Relaxed structures from a DFT study of interstitial F at the coincidence interface of NiAl(110) with Ta-terminated WC-type TaN(0001)

They can include metastable forms and reference structures, such as a clean host or a free molecule. Learned potentials proposed many of the starting structures, and made any amorphous part.

A periodic cell (Al78FN60Ni78Ta80), relaxed in r2SCAN with the first 66 atoms held:
297
Lattice="-8.5906 8.0993 0 -5.7271 -12.149 0 -0.0582 0.4346 23.472" pbc="T T T"
Ni -6.718 -8.091 0.208
Ni -8.602 -3.862 0.227
Ni -9.191 -7.837 0.317
Ni -6.102 -4.305 0.259
Ni -3.56 -4.176 0.258
Ni -12.082 -3.805 0.308
Ni -11.728 -0.152 0.332
Ni -0.564 -0.095 0.284
Ni -8.913 0.208 0.302
Ni -9.167 4.173 0.252
Ni -5.968 4.305 0.345
Al -4.942 -9.923 0.364
Al -4.818 -6.424 0.356
Al -10.448 -5.653 0.384
Al -2.179 -2.166 0.442
Al -10.343 -2.115 0.378
Al -7.555 -1.764 0.414
Al -1.997 1.885 0.4
Al -10.459 2.085 0.374
Al -7.443 2.376 0.408
Al -7.668 6.096 0.378
Al -4.993 -2.033 0.492
Ni -3.462 -0.178 0.512
Ni -6.156 0.343 0.475
Al -4.598 2.141 0.517
Al -7.687 -6.005 0.758
N -4.347 -6.405 20.047
N -5.057 -9.253 20.054
N -7.192 -7.238 20.104
N -9.377 -5.212 20.108
N -6.496 -4.389 20.088
N -3.619 -3.574 20.053
N -11.529 -3.186 20.069
N -8.662 -2.391 20.101
N -5.774 -1.571 20.094
N -2.891 -0.736 20.09
N -10.801 -0.348 20.075
N -7.946 0.446 20.101
N -5.075 1.257 20.11
N -2.199 2.089 20.079
N -10.095 2.502 20.054
N -7.24 3.281 20.074
N -4.354 4.089 20.077
N -9.35 5.323 20.077
N -6.504 6.116 20.08
N -8.64 8.171 20.066
Ta -6.258 -10.439 21.516
Ta -8.389 -8.433 21.543
Ta -5.473 -7.631 21.539
Ta -10.57 -6.49 21.504
Ta -4.807 -4.744 21.475
Ta -12.706 -4.4 21.525
Ta -6.971 -2.798 21.55
Ta -4.045 -1.955 21.532
Ta -12.017 -1.556 21.528
Ta -1.183 -1.141 21.531
Ta -9.159 -0.771 21.541
Ta -11.3 1.288 21.519
Ta -8.502 2.066 21.524
Ta -5.632 2.887 21.543
Ta -10.563 4.123 21.522
Ta -7.689 4.861 21.549
Ta -7.681 -5.612 21.599
Ta -9.924 -3.611 21.555
Ta -6.274 0.002 21.598
Ta -3.388 0.92 21.597
Ni -3.377 -6.112 2.345
Ni -11.928 -1.979 2.334
Ni -6.302 -10.123 2.407
Al -4.818 -8.127 2.385
Ni -11.893 -5.95 2.376
Al -4.814 -4.066 2.408
Al -13.408 -4.001 2.358
Al -1.97 -4.049 2.37
Al -10.453 -3.935 2.399
Ni -8.969 -1.944 2.424
Al -10.433 0.042 2.365
Al -1.957 -0.023 2.432
Al -7.611 0.115 2.443
Ni -9.02 2.111 2.37
Al -4.77 4.134 2.449
Al -7.615 4.172 2.372
Ni -9.126 6.105 2.379
Al -7.711 -8.09 2.461
Ni -6.168 -6.088 2.529
Al -7.599 -3.987 2.47
Ni -6.237 -1.957 2.535
Ni -3.464 -2.02 2.509
Al -4.82 0.051 2.512
Ni -3.347 2.026 2.522
Ni -6.169 2.132 2.484
Ni -9.15 -6.01 2.57
Ni -6.224 -8.069 4.433
Ni -11.939 -3.979 4.388
Ni -3.369 -3.993 4.415
Al -13.367 -1.99 4.384
Al -10.487 -1.988 4.404
Al -1.927 -1.994 4.447
Ni -11.903 0.022 4.366
Ni -9.058 0.043 4.445
Ni -0.484 0.025 4.425
Al -10.5 2.07 4.389
Ni -9.074 4.104 4.369
Ni -6.225 4.083 4.444
Al -7.642 6.123 4.406
Al -7.651 -10.1 4.476
Ni -9.123 -8.061 4.495
Al -7.663 -6.053 4.499
Al -4.752 -6.056 4.453
Al -10.555 -6.028 4.51
Ni -9.078 -4.03 4.478
Ni -6.23 -4.049 4.481
Al -7.66 -1.999 4.513
Al -4.829 -1.994 4.526
Ni -6.254 0.043 4.53
Ni -3.387 0.02 4.505
Al -7.659 2.081 4.466
Al -4.817 2.058 4.502
Ni -6.166 -10.081 6.422
Al -4.744 -8.069 6.394
Ni -3.338 -6.01 6.431
Al -13.354 -4.022 6.43
Ni -11.912 -2.014 6.417
Al -10.501 0.031 6.416
Al -1.923 0.034 6.439
Al -10.504 4.094 6.419
Al -7.66 -8.076 6.459
Ni -11.977 -6.05 6.504
Ni -9.101 -6.076 6.539
Ni -6.218 -6.069 6.486
Al -10.52 -4.05 6.481
Al -7.676 -4.036 6.534
Al -4.823 -4.005 6.45
Ni -9.111 -2.016 6.495
Ni -3.357 -1.987 6.487
Al -7.689 0.017 6.539
Al -4.816 0.018 6.542
Ni -6.25 2.017 6.541
Ni -9.102 2.06 6.47
Ni -3.413 2.056 6.456
Al -7.644 4.067 6.45
Al -4.834 4.06 6.527
Ni -9.055 6.118 6.459
Ni -6.266 -1.992 6.554
Al -7.712 -10.087 8.358
Ni -6.149 -8.105 8.391
Al -4.775 -5.98 8.45
Ni -3.417 -3.971 8.373
Ni -11.907 -0.023 8.37
Ni -0.493 0.061 8.392
Ni -9.054 4.034 8.404
Ni -9.073 -8.082 8.518
Al -10.559 -6.166 8.532
Al -7.616 -6.036 8.537
Ni -11.947 -4.133 8.49
Ni -6.207 -3.98 8.54
Al -13.271 -2.05 8.468
Al -10.521 -2.083 8.52
Al -1.871 -1.977 8.475
Ni -9.188 -0.02 8.542
Ni -3.303 0.023 8.503
Al -10.58 2.019 8.48
Al -7.722 1.982 8.541
Al -7.687 6.042 8.536
Ni -9.152 -4.095 8.588
Al -7.701 -2.011 8.571
Al -4.78 -1.939 8.553
Ni -6.261 0.03 8.608
Al -4.769 2.027 8.562
Ni -6.288 3.973 8.613
Ni -6.352 -10.086 10.14
Al -4.693 -7.905 10.239
Al -10.585 4.043 10.197
Al -13.57 -4.072 10.434
Al -7.456 -7.966 10.452
Al -1.892 0.126 10.52
Ni -6.085 -5.924 10.586
Al -10.665 -4.576 10.59
Al -7.663 -4.033 10.57
Al -4.803 -3.678 10.553
Ni -11.634 -2.542 10.646
Ni -6.395 -1.776 10.644
Al -10.659 -0.198 10.558
Al -4.661 -0.107 10.572
Al -7.841 0.205 10.592
Ni -6.03 1.881 10.622
Ni -3.238 2.162 10.62
Al -7.763 3.666 10.601
Al -4.74 4.122 10.57
Ni -8.881 -6.121 10.67
Ni -3.57 -5.852 10.698
Ni -9.084 -2.094 10.656
Ni -2.978 -1.95 10.668
Ni -9.066 5.816 10.688
Ni -6.57 5.863 10.712
Ni -9.659 1.968 10.783
F -5.009 -9.162 11.688
Ta -6.317 -10.53 12.82
Ta -10.541 4.11 12.831
Ta -8.506 -8.44 12.878
Ta -5.59 -7.555 12.947
Ta -10.546 -6.408 12.893
Ta -7.676 -5.637 12.896
Ta -4.834 -4.845 12.943
Ta -12.642 -4.386 12.88
Ta -9.784 -3.533 12.886
Ta -6.981 -2.774 12.907
Ta -4.189 -1.986 12.864
Ta -11.908 -1.527 12.935
Ta -1.246 -1.193 12.882
Ta -9.102 -0.717 12.913
Ta -6.275 0.066 12.902
Ta -3.429 0.862 12.886
Ta -11.22 1.288 12.901
Ta -8.322 2.083 12.897
Ta -5.566 2.913 12.903
Ta -7.667 4.967 12.945
N -5.07 -9.261 14.331
N -9.345 -5.194 14.348
N -3.643 -3.584 14.33
N -11.471 -3.154 14.34
N -2.936 -0.766 14.326
N -2.212 2.068 14.319
N -10.046 2.487 14.337
N -9.355 5.33 14.342
N -8.65 8.165 14.311
N -7.216 -7.228 14.359
N -4.349 -6.427 14.375
N -6.5 -4.395 14.367
N -8.631 -2.353 14.368
N -5.794 -1.563 14.362
N -10.767 -0.338 14.376
N -7.907 0.467 14.379
N -5.066 1.278 14.355
N -7.202 3.317 14.382
N -4.356 4.126 14.367
N -6.475 6.145 14.361
Ta -6.26 -10.471 15.748
Ta -10.551 4.112 15.748
Ta -8.405 -8.446 15.77
Ta -5.544 -7.639 15.781
Ta -10.548 -6.41 15.78
Ta -7.692 -5.606 15.786
Ta -4.826 -4.797 15.781
Ta -12.698 -4.384 15.761
Ta -9.83 -3.578 15.778
Ta -6.972 -2.773 15.788
Ta -4.111 -1.965 15.765
Ta -11.982 -1.556 15.777
Ta -1.251 -1.151 15.759
Ta -9.113 -0.744 15.79
Ta -6.253 0.062 15.787
Ta -3.395 0.866 15.77
Ta -11.264 1.278 15.776
Ta -8.399 2.092 15.782
Ta -5.539 2.899 15.785
Ta -7.687 4.928 15.786
N -5.068 -9.258 17.204
N -7.217 -7.23 17.223
N -4.347 -6.421 17.212
N -9.356 -5.205 17.225
N -6.503 -4.397 17.226
N -3.627 -3.578 17.204
N -11.506 -3.182 17.214
N -8.643 -2.372 17.229
N -5.778 -1.56 17.226
N -2.916 -0.747 17.212
N -10.788 -0.344 17.22
N -7.923 0.462 17.229
N -5.061 1.271 17.228
N -2.201 2.083 17.208
N -10.074 2.495 17.206
N -7.21 3.298 17.225
N -4.347 4.104 17.22
N -9.362 5.328 17.206
N -6.495 6.139 17.215
N -8.643 8.163 17.198
Ta -6.259 -10.466 18.643
Ta -4.828 -4.793 18.642
Ta -12.703 -4.397 18.648
Ta -11.271 1.279 18.648
Ta -10.552 4.118 18.64
Ta -8.407 -8.446 18.662
Ta -5.544 -7.629 18.653
Ta -10.555 -6.426 18.658
Ta -7.692 -5.612 18.684
Ta -9.841 -3.591 18.668
Ta -6.979 -2.776 18.672
Ta -4.107 -1.955 18.657
Ta -11.987 -1.56 18.652
Ta -1.245 -1.148 18.652
Ta -9.124 -0.757 18.669
Ta -6.257 0.054 18.681
Ta -3.394 0.871 18.672
Ta -8.41 2.078 18.659
Ta -5.545 2.882 18.669
Ta -7.693 4.918 18.659

A periodic cell (Al78FN60Ni78Ta80), relaxed in r2SCAN with the first 66 atoms held:
297
Lattice="-8.5906 8.0993 0 -5.7271 -12.149 0 -0.0582 0.4346 23.472" pbc="T T T"
Ni -6.718 -8.091 0.208
Ni -8.602 -3.862 0.227
Ni -9.191 -7.837 0.317
Ni -6.102 -4.305 0.259
Ni -3.56 -4.176 0.258
Ni -12.082 -3.805 0.308
Ni -11.728 -0.152 0.332
Ni -0.564 -0.095 0.284
Ni -8.913 0.208 0.302
Ni -9.167 4.173 0.252
Ni -5.968 4.305 0.345
Al -4.942 -9.923 0.364
Al -4.818 -6.424 0.356
Al -10.448 -5.653 0.384
Al -2.179 -2.166 0.442
Al -10.343 -2.115 0.378
Al -7.555 -1.764 0.414
Al -1.997 1.885 0.4
Al -10.459 2.085 0.374
Al -7.443 2.376 0.408
Al -7.668 6.096 0.378
Al -4.993 -2.033 0.492
Ni -3.462 -0.178 0.512
Ni -6.156 0.343 0.475
Al -4.598 2.141 0.517
Al -7.687 -6.005 0.758
N -4.347 -6.405 20.047
N -5.057 -9.253 20.054
N -7.192 -7.238 20.104
N -9.377 -5.212 20.108
N -6.496 -4.389 20.088
N -3.619 -3.574 20.053
N -11.529 -3.186 20.069
N -8.662 -2.391 20.101
N -5.774 -1.571 20.094
N -2.891 -0.736 20.09
N -10.801 -0.348 20.075
N -7.946 0.446 20.101
N -5.075 1.257 20.11
N -2.199 2.089 20.079
N -10.095 2.502 20.054
N -7.24 3.281 20.074
N -4.354 4.089 20.077
N -9.35 5.323 20.077
N -6.504 6.116 20.08
N -8.64 8.171 20.066
Ta -6.258 -10.439 21.516
Ta -8.389 -8.433 21.543
Ta -5.473 -7.631 21.539
Ta -10.57 -6.49 21.504
Ta -4.807 -4.744 21.475
Ta -12.706 -4.4 21.525
Ta -6.971 -2.798 21.55
Ta -4.045 -1.955 21.532
Ta -12.017 -1.556 21.528
Ta -1.183 -1.141 21.531
Ta -9.159 -0.771 21.541
Ta -11.3 1.288 21.519
Ta -8.502 2.066 21.524
Ta -5.632 2.887 21.543
Ta -10.563 4.123 21.522
Ta -7.689 4.861 21.549
Ta -7.681 -5.612 21.599
Ta -9.924 -3.611 21.555
Ta -6.274 0.002 21.598
Ta -3.388 0.92 21.597
Ni -3.383 -6.127 2.348
Ni -11.935 -1.989 2.331
Ni -6.311 -10.14 2.406
Al -4.829 -8.138 2.386
Ni -11.898 -5.965 2.379
Al -4.825 -4.084 2.409
Al -1.978 -4.061 2.371
Al -13.415 -4.014 2.357
Al -10.461 -3.947 2.398
Ni -8.974 -1.957 2.423
Al -10.439 0.03 2.364
Al -1.969 -0.037 2.433
Al -7.619 0.102 2.444
Ni -9.028 2.097 2.372
Al -7.628 4.161 2.374
Ni -9.134 6.095 2.38
Al -7.724 -8.106 2.458
Ni -6.185 -6.104 2.539
Al -7.615 -4.005 2.477
Ni -6.25 -1.979 2.535
Ni -3.477 -2.037 2.507
Al -4.834 0.032 2.514
Ni -3.363 2.009 2.525
Ni -6.18 2.118 2.488
Al -4.781 4.118 2.453
Ni -9.159 -6.026 2.575
Ni -6.243 -8.096 4.435
Ni -11.949 -4.007 4.383
Ni -3.385 -4.024 4.418
Al -13.38 -2.014 4.378
Al -10.493 -2.014 4.396
Al -1.946 -2.021 4.447
Ni -11.911 -0.004 4.364
Ni -9.075 0.02 4.449
Ni -0.502 0.003 4.423
Al -10.517 2.044 4.397
Ni -9.093 4.08 4.376
Ni -6.25 4.051 4.444
Al -7.659 6.096 4.409
Al -7.673 -10.127 4.471
Ni -9.136 -8.089 4.499
Al -10.576 -6.059 4.517
Al -7.678 -6.083 4.515
Al -4.766 -6.087 4.457
Ni -9.099 -4.065 4.488
Ni -6.248 -4.078 4.481
Al -7.678 -2.03 4.52
Al -4.848 -2.024 4.527
Ni -6.274 0.014 4.534
Ni -3.409 -0.01 4.508
Al -4.832 2.028 4.511
Al -7.679 2.053 4.47
Ni -6.201 -10.12 6.406
Al -4.749 -8.111 6.388
Ni -3.37 -6.049 6.447
Al -13.374 -4.066 6.411
Al -4.852 -4.051 6.447
Ni -11.911 -2.051 6.385
Al -10.529 -0.01 6.433
Al -1.95 -0.003 6.439
Al -10.529 4.052 6.426
Al -7.67 -8.114 6.477
Ni -12.01 -6.095 6.52
Ni -9.136 -6.124 6.547
Ni -6.219 -6.117 6.507
Al -10.549 -4.098 6.502
Al -7.7 -4.084 6.538
Ni -9.141 -2.065 6.504
Ni -3.382 -2.029 6.491
Al -7.717 -0.032 6.544
Al -4.838 -0.022 6.545
Ni -9.13 2.016 6.48
Ni -6.284 1.969 6.54
Ni -3.415 2.021 6.474
Al -7.684 4.024 6.463
Al -4.878 4.02 6.507
Ni -9.085 6.082 6.462
Ni -6.292 -2.041 6.56
Al -7.7 -10.125 8.41
Ni -6.107 -8.165 8.396
Ni -3.47 -4.039 8.358
Al -13.292 -2.106 8.36
Ni -11.94 -0.065 8.411
Ni -0.515 -0.012 8.374
Ni -9.111 3.958 8.44
Ni -9.173 -8.139 8.46
Al -7.644 -6.089 8.528
Al -4.801 -6.089 8.528
Ni -12.035 -4.196 8.513
Ni -6.227 -4.049 8.537
Al -10.571 -2.154 8.549
Al -1.909 -2.038 8.484
Ni -9.22 -0.088 8.548
Ni -3.314 -0.014 8.503
Al -10.613 1.958 8.492
Al -4.815 1.972 8.542
Al -7.734 5.961 8.542
Al -10.592 -6.18 8.567
Ni -9.162 -4.144 8.602
Al -7.734 -2.067 8.585
Al -4.801 -1.985 8.558
Ni -6.3 -0.023 8.606
Al -7.754 1.933 8.551
Ni -6.313 3.933 8.603
Ni -6.137 -10.172 10.143
Al -2.116 -4.13 10.216
Al -7.564 -8.103 10.272
Al -4.688 -8.238 10.425
Al -13.67 -4.247 10.477
Al -4.858 -3.745 10.542
Al -1.932 0.158 10.518
Ni -6.18 -6.068 10.62
Al -10.708 -4.452 10.579
Al -7.682 -4.066 10.571
Ni -12.041 -2.43 10.569
Ni -6.395 -1.808 10.632
Al -10.665 -0.213 10.568
Al -4.685 -0.125 10.566
Al -7.861 0.152 10.593
Ni -6.079 1.854 10.617
Ni -3.36 2.13 10.579
Al -7.778 3.644 10.602
Al -4.79 4.11 10.563
Ni -8.87 -6.179 10.691
Ni -3.653 -5.986 10.737
Ni -9.193 -2.167 10.673
Ni -2.995 -1.957 10.681
Ni -9.125 5.689 10.674
Ni -6.577 5.872 10.712
Ni -9.672 1.954 10.784
F -6.782 -8.813 12.285
Ta -6.13 -10.709 12.754
Ta -10.513 4.113 12.848
Ta -8.704 -8.391 12.858
Ta -5.352 -7.458 12.926
Ta -10.564 -6.377 12.89
Ta -7.659 -5.625 12.906
Ta -12.591 -4.396 12.901
Ta -9.762 -3.534 12.902
Ta -6.978 -2.776 12.904
Ta -4.182 -1.979 12.864
Ta -11.947 -1.478 12.863
Ta -1.224 -1.212 12.865
Ta -9.1 -0.723 12.917
Ta -6.273 0.057 12.899
Ta -3.411 0.871 12.877
Ta -11.172 1.301 12.924
Ta -8.317 2.071 12.903
Ta -5.606 2.897 12.907
Ta -7.666 4.962 12.944
Ta -4.793 -4.801 12.957
N -5.027 -9.248 14.305
N -7.209 -7.205 14.339
N -11.461 -3.155 14.344
N -2.922 -0.764 14.315
N -5.066 1.274 14.349
N -2.235 2.07 14.297
N -8.613 8.149 14.323
N -4.293 -6.4 14.403
N -9.339 -5.189 14.352
N -6.487 -4.388 14.37
N -3.614 -3.565 14.351
N -8.624 -2.351 14.381
N -5.785 -1.56 14.363
N -10.755 -0.329 14.376
N -7.901 0.465 14.384
N -10.024 2.496 14.358
N -7.206 3.316 14.394
N -4.379 4.133 14.376
N -9.341 5.327 14.353
N -6.477 6.142 14.38
Ta -6.253 -10.462 15.718
Ta -8.399 -8.443 15.75
Ta -5.535 -7.634 15.763
Ta -10.547 -6.407 15.785
Ta -7.681 -5.606 15.782
Ta -4.811 -4.788 15.788
Ta -12.687 -4.383 15.768
Ta -9.824 -3.576 15.782
Ta -6.963 -2.771 15.79
Ta -4.1 -1.958 15.766
Ta -11.972 -1.552 15.76
Ta -1.24 -1.149 15.756
Ta -9.105 -0.743 15.793
Ta -6.246 0.062 15.787
Ta -3.386 0.871 15.759
Ta -11.244 1.285 15.79
Ta -8.39 2.092 15.79
Ta -5.54 2.898 15.789
Ta -10.54 4.119 15.76
Ta -7.681 4.93 15.793
N -5.064 -9.255 17.191
N -7.209 -7.231 17.212
N -4.341 -6.417 17.213
N -9.351 -5.204 17.227
N -6.495 -4.395 17.227
N -3.62 -3.572 17.211
N -11.501 -3.176 17.213
N -8.636 -2.37 17.232
N -5.771 -1.558 17.227
N -2.907 -0.742 17.21
N -10.783 -0.345 17.22
N -7.917 0.462 17.233
N -5.055 1.272 17.227
N -2.193 2.087 17.192
N -10.065 2.499 17.216
N -7.206 3.298 17.232
N -4.344 4.105 17.218
N -9.356 5.334 17.212
N -6.49 6.139 17.221
N -8.639 8.169 17.191
Ta -6.256 -10.463 18.633
Ta -5.541 -7.629 18.646
Ta -4.825 -4.792 18.644
Ta -12.701 -4.395 18.649
Ta -11.986 -1.559 18.647
Ta -10.548 4.121 18.644
Ta -8.403 -8.446 18.654
Ta -10.551 -6.426 18.659
Ta -7.689 -5.612 18.682
Ta -9.838 -3.59 18.669
Ta -6.975 -2.776 18.673
Ta -4.103 -1.953 18.658
Ta -1.241 -1.144 18.65
Ta -9.122 -0.757 18.67
Ta -6.254 0.054 18.681
Ta -3.39 0.873 18.668
Ta -11.268 1.279 18.651
Ta -8.407 2.079 18.663
Ta -5.541 2.883 18.67
Ta -7.69 4.919 18.662

A periodic cell (Al78FN60Ni78Ta80), relaxed in r2SCAN with the first 66 atoms held:
297
Lattice="-8.5906 8.0993 0 -5.7271 -12.149 0 -0.0582 0.4346 23.472" pbc="T T T"
Ni -6.718 -8.091 0.208
Ni -8.602 -3.862 0.227
Ni -9.191 -7.837 0.317
Ni -6.102 -4.305 0.259
Ni -3.56 -4.176 0.258
Ni -12.082 -3.805 0.308
Ni -11.728 -0.152 0.332
Ni -0.564 -0.095 0.284
Ni -8.913 0.208 0.302
Ni -9.167 4.173 0.252
Ni -5.968 4.305 0.345
Al -4.942 -9.923 0.364
Al -4.818 -6.424 0.356
Al -10.448 -5.653 0.384
Al -2.179 -2.166 0.442
Al -10.343 -2.115 0.378
Al -7.555 -1.764 0.414
Al -1.997 1.885 0.4
Al -10.459 2.085 0.374
Al -7.443 2.376 0.408
Al -7.668 6.096 0.378
Al -4.993 -2.033 0.492
Ni -3.462 -0.178 0.512
Ni -6.156 0.343 0.475
Al -4.598 2.141 0.517
Al -7.687 -6.005 0.758
N -4.347 -6.405 20.047
N -5.057 -9.253 20.054
N -7.192 -7.238 20.104
N -9.377 -5.212 20.108
N -6.496 -4.389 20.088
N -3.619 -3.574 20.053
N -11.529 -3.186 20.069
N -8.662 -2.391 20.101
N -5.774 -1.571 20.094
N -2.891 -0.736 20.09
N -10.801 -0.348 20.075
N -7.946 0.446 20.101
N -5.075 1.257 20.11
N -2.199 2.089 20.079
N -10.095 2.502 20.054
N -7.24 3.281 20.074
N -4.354 4.089 20.077
N -9.35 5.323 20.077
N -6.504 6.116 20.08
N -8.64 8.171 20.066
Ta -6.258 -10.439 21.516
Ta -8.389 -8.433 21.543
Ta -5.473 -7.631 21.539
Ta -10.57 -6.49 21.504
Ta -4.807 -4.744 21.475
Ta -12.706 -4.4 21.525
Ta -6.971 -2.798 21.55
Ta -4.045 -1.955 21.532
Ta -12.017 -1.556 21.528
Ta -1.183 -1.141 21.531
Ta -9.159 -0.771 21.541
Ta -11.3 1.288 21.519
Ta -8.502 2.066 21.524
Ta -5.632 2.887 21.543
Ta -10.563 4.123 21.522
Ta -7.689 4.861 21.549
Ta -7.681 -5.612 21.599
Ta -9.924 -3.611 21.555
Ta -6.274 0.002 21.598
Ta -3.388 0.92 21.597
Ni -3.374 -6.101 2.347
Al -13.406 -3.987 2.349
Ni -11.922 -1.971 2.335
Ni -6.302 -10.107 2.4
Al -4.81 -8.114 2.392
Ni -11.88 -5.933 2.371
Al -4.8 -4.049 2.413
Al -1.964 -4.038 2.376
Al -10.432 -3.919 2.393
Ni -8.954 -1.922 2.422
Al -1.956 -0.008 2.421
Al -10.429 0.058 2.372
Al -7.599 0.139 2.448
Ni -9.015 2.128 2.379
Al -7.601 4.184 2.375
Al -4.751 4.16 2.449
Ni -9.122 6.117 2.377
Al -7.694 -8.065 2.47
Ni -6.157 -6.069 2.536
Al -7.571 -3.962 2.462
Ni -3.457 -2.004 2.508
Ni -6.215 -1.922 2.535
Al -4.801 0.077 2.513
Ni -3.335 2.06 2.517
Ni -6.147 2.151 2.49
Ni -9.123 -5.984 2.576
Ni -11.929 -3.951 4.36
Ni -3.358 -3.964 4.427
Al -13.37 -1.958 4.374
Al -10.468 -1.953 4.396
Al -1.917 -1.972 4.443
Ni -11.901 0.044 4.387
Ni -0.493 0.049 4.397
Al -10.489 2.096 4.398
Ni -9.058 4.131 4.376
Ni -6.184 4.116 4.444
Al -7.623 6.149 4.393
Al -7.648 -10.062 4.471
Ni -9.093 -8.015 4.51
Ni -6.217 -8.033 4.452
Al -10.523 -5.986 4.505
Al -7.638 -6.01 4.518
Al -4.738 -6.026 4.467
Ni -9.036 -3.984 4.463
Ni -6.198 -4.018 4.49
Al -7.618 -1.954 4.506
Al -4.804 -1.958 4.536
Ni -3.364 0.05 4.499
Ni -9.035 0.08 4.453
Ni -6.209 0.093 4.532
Al -7.627 2.117 4.47
Al -4.771 2.1 4.523
Ni -6.198 -10.02 6.406
Al -4.746 -8.01 6.421
Al -13.366 -3.966 6.371
Al -10.487 -3.978 6.433
Ni -11.922 -1.953 6.383
Al -10.484 0.081 6.423
Al -1.91 0.079 6.435
Al -10.472 4.129 6.428
Al -7.596 4.115 6.439
Ni -9.03 6.14 6.431
Al -7.638 -8.005 6.5
Ni -11.939 -5.973 6.482
Ni -6.193 -6.004 6.524
Ni -3.32 -5.972 6.451
Al -7.635 -3.975 6.538
Al -4.791 -3.961 6.474
Ni -9.053 -1.955 6.464
Ni -3.32 -1.952 6.503
Al -7.637 0.075 6.534
Ni -9.063 2.105 6.469
Ni -3.338 2.114 6.506
Al -4.783 4.126 6.546
Ni -9.08 -5.999 6.566
Ni -6.223 -1.937 6.573
Al -4.761 0.073 6.558
Ni -6.19 2.074 6.555
Ni -0.472 0.13 8.341
Ni -11.975 -3.95 8.352
Ni -3.366 -3.922 8.396
Al -10.471 -1.974 8.414
Al -13.38 -1.902 8.395
Ni -11.892 0.069 8.41
Ni -8.981 4.093 8.397
Al -7.607 -9.984 8.482
Ni -6.153 -7.932 8.464
Al -4.726 -5.946 8.501
Al -1.81 -1.908 8.483
Ni -9.127 0.059 8.512
Ni -3.224 0.091 8.54
Al -7.66 2.037 8.55
Al -10.527 2.099 8.473
Al -7.624 6.097 8.495
Ni -9.022 -7.983 8.571
Al -10.559 -6.043 8.568
Al -7.618 -5.928 8.583
Ni -9.129 -3.994 8.55
Ni -6.165 -3.913 8.583
Al -7.676 -1.953 8.582
Al -4.726 -1.889 8.551
Ni -6.211 0.069 8.614
Al -4.696 2.077 8.588
Ni -6.221 4.03 8.589
Ni -11.898 -2.04 10.235
Al -10.471 4.178 10.199
Al -13.47 -4.055 10.266
Ni -6.196 -9.759 10.401
Al -4.582 -7.965 10.45
Al -10.772 -4.133 10.474
Al -10.555 -0.05 10.531
Al -1.762 0.255 10.543
Al -7.456 -7.719 10.57
Ni -5.947 -5.814 10.595
Ni -3.428 -5.756 10.607
Al -7.682 -4.025 10.573
Al -4.696 -3.61 10.568
Al -4.624 -0.118 10.576
Al -7.8 0.231 10.583
Ni -5.96 1.869 10.645
Al -7.639 3.727 10.594
Al -4.716 4.097 10.581
Ni -9.234 -5.935 10.728
Ni -9.164 -2.084 10.654
Ni -6.389 -1.781 10.652
Ni -2.867 -1.83 10.711
Ni -9.556 2.09 10.74
Ni -3.148 2.236 10.672
Ni -8.909 5.929 10.728
Ni -6.382 5.928 10.689
F -13.223 -2.749 12.345
Ta -11.793 -1.382 12.801
Ta -10.569 4.122 12.83
Ta -6.57 -10.448 12.852
Ta -8.532 -8.436 12.922
Ta -5.635 -7.643 12.887
Ta -10.542 -6.438 12.917
Ta -7.67 -5.662 12.88
Ta -4.853 -4.871 12.918
Ta -12.587 -4.6 12.874
Ta -9.776 -3.587 12.893
Ta -6.975 -2.792 12.907
Ta -4.199 -2.006 12.871
Ta -1.278 -1.18 12.897
Ta -9.061 -0.72 12.908
Ta -6.276 0.054 12.907
Ta -3.495 0.843 12.898
Ta -11.229 1.326 12.876
Ta -8.328 2.082 12.89
Ta -5.586 2.908 12.925
Ta -7.694 4.923 12.973
N -5.093 -9.239 14.312
N -4.351 -6.436 14.346
N -3.657 -3.592 14.327
N -11.465 -3.187 14.312
N -2.957 -0.771 14.34
N -10.77 -0.332 14.34
N -10.051 2.487 14.332
N -8.69 8.144 14.317
N -7.244 -7.243 14.364
N -9.345 -5.214 14.356
N -6.506 -4.416 14.362
N -8.631 -2.366 14.359
N -5.802 -1.574 14.367
N -7.911 0.465 14.386
N -5.093 1.272 14.381
N -2.266 2.079 14.369
N -7.215 3.301 14.406
N -4.38 4.111 14.406
N -9.376 5.323 14.351
N -6.488 6.12 14.387
Ta -6.269 -10.474 15.744
Ta -11.993 -1.565 15.729
Ta -10.562 4.107 15.749
Ta -8.424 -8.449 15.793
Ta -5.549 -7.646 15.759
Ta -10.558 -6.419 15.798
Ta -7.698 -5.616 15.783
Ta -4.832 -4.809 15.77
Ta -12.712 -4.386 15.752
Ta -9.84 -3.585 15.769
Ta -6.98 -2.785 15.786
Ta -4.122 -1.974 15.769
Ta -1.264 -1.155 15.765
Ta -9.12 -0.752 15.783
Ta -6.267 0.052 15.795
Ta -3.418 0.86 15.787
Ta -11.27 1.274 15.76
Ta -8.413 2.084 15.785
Ta -5.555 2.891 15.805
Ta -7.702 4.918 15.8
N -5.067 -9.262 17.189
N -7.22 -7.234 17.224
N -4.352 -6.428 17.201
N -9.362 -5.208 17.227
N -6.507 -4.404 17.223
N -3.635 -3.586 17.203
N -11.516 -3.18 17.196
N -8.65 -2.376 17.225
N -5.787 -1.568 17.229
N -2.925 -0.751 17.218
N -10.798 -0.351 17.202
N -7.933 0.456 17.231
N -5.073 1.264 17.24
N -2.211 2.078 17.218
N -10.083 2.49 17.204
N -7.222 3.292 17.236
N -4.358 4.1 17.236
N -9.371 5.324 17.212
N -6.504 6.136 17.22
N -8.648 8.161 17.195
Ta -6.261 -10.466 18.64
Ta -5.545 -7.632 18.646
Ta -4.831 -4.798 18.638
Ta -12.707 -4.397 18.644
Ta -11.99 -1.561 18.637
Ta -11.275 1.274 18.641
Ta -10.557 4.115 18.64
Ta -8.409 -8.448 18.668
Ta -10.559 -6.426 18.663
Ta -7.695 -5.614 18.684
Ta -9.845 -3.592 18.664
Ta -6.983 -2.78 18.671
Ta -4.112 -1.96 18.659
Ta -1.248 -1.149 18.654
Ta -9.13 -0.76 18.665
Ta -6.263 0.049 18.684
Ta -3.398 0.868 18.678
Ta -8.416 2.075 18.661
Ta -5.551 2.88 18.677
Ta -7.698 4.917 18.663
